Computed properties of Hf3C2P (P-3m1)

This crystal was derived from Hf3C2N (P-3m1; itself a constructed crystal) by replacing N by P.

Structure relaxed by r2SCAN in our DFT code. Also run on that structure: RPA@r2SCAN (VASP). Relaxed separately: PBEsol (our DFT code).

Computing times, on virtual CPUs of a shared AMD EPYC server
Method | k-points | One run
r2SCAN (our DFT code) | 13×13×5 | 49 s on 1 CPU
r2SCAN (VASP) | 13×13×5 | not given
PBEsol (our DFT code) | 13×13×5 | 44 s on 1 CPU
r2SCAN-L (VASP) | 13×13×5 | not given
r2SCAN+D3(BJ)-ATM (our DFT code) | 13×13×5 | 34 s on 1 CPU
HSE12s+SOC (our DFT code) | 11×11×4 | 3.5 min on 16 CPUs
HSE06 (our DFT code) | 11×11×4 | 63 s on 6 CPUs
RPA@r2SCAN (VASP) | n/a | not given
One run is the wall time to compute the 6-atom cell from scratch, at fixed geometry with those k-points, plus any analysis of its bands, orbitals and charges, which differs between methods. The RPA's time for a cell covers about twenty starts of its program, on the primitive cell and several k-meshes, which count as one run.

The formation energy's elemental references include diamond-cubic C and orthorhombic P. The RPA's numerical error is about 5 meV per atom in a crystal with a clear gap and 15 in one without, or at times three times that, so it doesn't resolve smaller differences. The density of states is a broadened average over interpolated bands, and can be 20% or more from the value at the Fermi level itself.

The crystal is trigonal (P-3m1). Its primitive cell in JSON:
{"lattice_angstrom": [[0.0, 2.9295, 1.6914], [0.0, -2.9295, 1.6914], [8.5981, 0.0, 0.0]], "species": ["C", "C", "P", "Hf", "Hf", "Hf"], "fractional": [[0.3333, 0.6667, 0.8422], [0.6667, 0.3333, 0.1578], [0.0, 0.0, 0.5], [0.0, 0.0, 0.0], [0.3333, 0.6667, 0.2974], [0.6667, 0.3333, 0.7026]]}

At 0 K, r2SCAN finds no imaginary vibration at the zone centre.

Property | r2SCAN | PBEsol | RPA@r2SCAN
Formation energy (eV/atom) | −1.212 | −1.106 | −1.135
Volume per atom (Å³) | 14.20 | 13.88 | n/a
Bulk modulus (GPa) | n/a | 208 | n/a
Density of states at E_F (states/eV per atom) | 0.18 | 0.20 | n/a
Shear modulus (GPa) | n/a | 150 | n/a

It has no band gap in r2SCAN, and the states at the Fermi level are mainly Hf d. It has none in HSE12s+SOC or HSE06 either. The machine-learned potential SevenNet-0 disagrees on the shear modulus, giving 109 GPa.